Relaxed point defects in Sc6Ni13Pt3Si7 (R3m)

Each is one defect in a periodic cell, named by the atoms that it adds and removes. Nearby atoms may have rearranged, and its site needn't be the most stable one. Unless it was free, the lattice is the bulk crystal's, which may come from another functional.

One interstitial He atom (HeNi26Pt6Sc12Si14), relaxed in r2SCAN with the lattice free:
59
Lattice="4.0807 -7.068 0 12.2422 -7.068 0 -20.4036 11.78 13.4262" pbc="T T T"
Si 10.275 -10.639 0.066
Si 14.23 -10.639 0.066
Si 8.172 -6.996 0.066
He 4.091 -7.068 0.17
Ni 8.172 -9.424 1.027
Ni 13.55 -12.529 1.148
Ni 12.253 -10.283 1.148
Ni 6.875 -5.461 1.148
Sc 5.87 -8.095 1.485
Sc 10.474 -8.095 1.485
Sc 4.091 -5.014 1.485
Ni 10.123 -10.551 2.546
Ni 8.172 -7.171 2.546
Ni 2.14 -3.483 2.546
Ni 4.091 -7.068 3.345
Si 2.04 -5.884 3.266
Si 6.142 -5.884 3.266
Ni 0.01 -4.712 3.256
Si 0.01 -2.368 3.266
Si 8.172 -9.424 3.37
Ni 6.246 -8.313 4.086
Ni 4.091 -4.579 4.086
Ni -2.145 -1.245 4.086
Sc -1.777 -3.68 5.209
Sc 1.798 -3.68 5.209
Sc -4.07 0.292 5.209
Pt 2.641 -6.231 5.61
Pt 5.541 -6.231 5.61
Pt 0.01 -1.674 5.61
Ni -4.07 -2.356 5.774
Si -6.042 -1.218 6.772
Si -2.099 -1.218 6.772
Si -8.151 2.435 6.772
Ni 4.091 -7.068 7.738
Ni -2.772 -3.106 7.863
Ni -4.07 -0.858 7.863
Ni -9.449 3.962 7.863
Sc 1.765 -5.725 8.174
Sc 0.01 -2.686 8.174
Sc -5.825 1.343 8.174
Ni -6.201 -1.126 9.241
Ni -1.94 -1.126 9.241
Ni -8.151 2.252 9.241
Ni 0.01 -4.712 10.019
Si -2.049 -3.524 9.987
Ni -4.07 -2.356 9.974
Si -4.07 -0.022 9.987
Si -10.173 3.545 9.987
Si -8.151 0 10.077
Ni -10.085 1.116 10.773
Ni -6.217 1.116 10.773
Ni -12.232 4.835 10.773
Sc -5.893 -1.304 11.898
Sc -8.151 2.607 11.898
Sc -14.49 5.764 11.898
Pt -13.678 3.19 12.318
Pt -10.786 3.19 12.318
Pt -16.313 7.754 12.318
Ni -8.151 0 12.484
